ScTiIr (Pnma)

The starting structure is a guess, made by putting other elements into another crystal's structure, and relaxing or resizing it with learned potentials.

Structure relaxed by r2SCAN in our DFT code. Also run on that structure: the hybrid HSE06 (our DFT code). Relaxed separately: PBEsol (our DFT code) and the machine-learned potential MACE-MPA-0.

Computing times, on virtual CPUs of a shared Intel Xeon server
Method | k-points | One run
r2SCAN (our DFT code) | 5×7×4 | 2.6 min on 1 CPU
r2SCAN (VASP) | 5×7×4 | not given
PBEsol (our DFT code) | 5×7×4 | 90 s on 1 CPU
r2SCAN+SOC (our DFT code) | 5×7×4 | 2.1 min on 2 CPUs
r2SCAN-L (VASP) | 5×7×4 | not given
HSE06 (our DFT code) | 5×7×4 | 2.1 min on 6 CPUs
HSE12s (our DFT code) | 5×7×4 | 2.6 min on 6 CPUs
MACE-MPA-0 | n/a | under 1 s on 1 CPU
PBEsol+DMFT (w2dynamics) | 8×6×4 | not given
One run is the wall time to compute the 12-atom cell from scratch, at fixed geometry with those k-points, plus any analysis of its bands, orbitals and charges, which differs between methods. DMFT's k-points and times are for primitive cells, which can have fewer atoms, and one run covers its bands and all the iterations of its loop.

HSE06 tends to make a metal's bands too wide and its moments too large, so a GGA is often nearer to measurement. The density of states is a broadened average over interpolated bands, and can be 20% or more from the value at the Fermi level itself.

The crystal is orthorhombic (Pnma). Its primitive cell in fractional coordinates:
a, b, c = 6.508, 4.309, 7.766 Å; α, β, γ = 90°, 90°, 90°
Sc 0.513 0.25 0.6822
Sc 0.487 0.75 0.3178
Sc 0.987 0.75 0.1822
Sc 0.013 0.25 0.8178
Ti 0.6459 0.25 0.073
Ti 0.3541 0.75 0.927
Ti 0.8541 0.75 0.573
Ti 0.1459 0.25 0.427
Ir 0.7668 0.25 0.4051
Ir 0.2332 0.75 0.5949
Ir 0.7332 0.75 0.9051
Ir 0.2668 0.25 0.0949

Property | r2SCAN | HSE06 | PBEsol | MACE-MPA-0
Formation energy (eV/atom) | −0.872 | n/a | −0.757 | −0.772
Volume per atom (Å³) | 18.15 | n/a | 17.71 | 18.21
Bulk modulus (GPa) | n/a | n/a | 140 | 128
Density of states within 0.4 eV of E_F (states/eV per atom) | 0.89 | 0.70 | 0.95 | n/a
Shear modulus (GPa) | n/a | n/a | 39 | 40
Debye temperature from elasticity (K) | n/a | n/a | 270 | 275
Highest phonon at Γ (cm⁻¹) | n/a | n/a | 295 | 241

It has no band gap in r2SCAN, and the states at the Fermi level are mainly Ti d and Sc d. It has none in HSE06 or HSE12s either. Dynamical mean-field theory (PBEsol+DMFT in w2dynamics; U = 3.7 eV and J = 0.57 eV on Ti d) describes the paramagnet at 600 K. Such results depend on U and J. The paramagnet is a Fermi liquid. It has a mass enhancement of 1.1 and no large unscreened d moment.

At 0 K, PBEsol finds no imaginary vibration at the zone centre.